Relaxed crystal structures

Cs2(OH)I (P21/m), relaxed in r2SCAN+rVV10:
{"group": "P2_1/m", "cell": {"a": 7.634, "b": 4.672, "c": 9.911, "beta": 109.35}, "sites": [["Cs", "2e", 0.1949, 0.25, 0.3685], ["Cs", "2e", 0.2097, 0.25, 0.9672], ["O", "2e", 0.8193, 0.25, 0.8356], ["H", "2e", 0.6851, 0.25, 0.7984], ["I", "2e", 0.6653, 0.25, 0.302]]}

CsOH (P4mm), relaxed in r2SCAN+rVV10:
{"group": "P4mm", "cell": {"a": 3.886, "c": 3.589}, "sites": [["Cs", "1a", 0, 0, 0], ["O", "1b", 0.5, 0.5, 0.3784], ["H", "1b", 0.5, 0.5, 0.6466]]}

Cs2(OH)2·H2O (Imm2), relaxed in r2SCAN+rVV10:
{"group": "Imm2", "cell": {"a": 14.064, "b": 4.755, "c": 4.195}, "sites": [["Cs", "4c", 0.153, 0.5, 0.872], ["O", "2a", 0, 0, -0.0573], ["O", "4c", 0.1364, 0, 0.3633], ["H", "4c", 0.0558, 0, 0.0987], ["H", "4c", 0.0872, 0, 0.5244]]}

Cs3(OH)3·2H2O (Amm2), relaxed in r2SCAN+rVV10:
{"group": "Amm2", "cell": {"a": 4.278, "b": 12.652, "c": 7.564}, "sites": [["Cs", "2a", 0, 0, 0], ["Cs", "4d", 0, 0.1754, 0.4658], ["O", "2b", 0.5, 0, 0.5635], ["O", "4e", 0.5, 0.1508, 0.7998], ["O", "4e", 0.5, 0.1613, 0.1825], ["H", "2b", 0.5, 0, 0.436], ["H", "4e", 0.5, 0.0967, 0.703], ["H", "4e", 0.5, 0.1582, 0.0548], ["H", "4e", 0.5, 0.2257, 0.7422]]}

CsOH (Pnma), relaxed in r2SCAN+rVV10:
{"group": "Pnma", "cell": {"a": 4.443, "b": 4.276, "c": 11.256}, "sites": [["Cs", "4c", 0.2478, 0.25, 0.6109], ["O", "4c", 0.2242, 0.25, 0.3413], ["H", "4c", 0.3845, 0.25, 0.2823]]}

Cs3(OH)3·2H2O (Imm2), relaxed in r2SCAN+rVV10:
{"group": "Imm2", "cell": {"a": 4.217, "b": 4.187, "c": 22.943}, "sites": [["Cs", "2b", 0, 0.5, 0.118], ["Cs", "2a", 0, 0, 0.2883], ["Cs", "2a", 0, 0, 0.4441], ["O", "2a", 0, 0, -0.01], ["O", "2b", 0, 0.5, 0.5514], ["O", "2b", 0, 0.5, 0.6716], ["O", "2a", 0, 0, 0.7321], ["O", "2a", 0, 0, 0.8527], ["H", "4c", 0.1911, 0, 0.0172], ["H", "2b", 0, 0.5, 0.5937], ["H", "4d", 0, 0.3029, 0.6986], ["H", "2a", 0, 0, 0.7746], ["H", "2a", 0, 0, 0.8946]]}
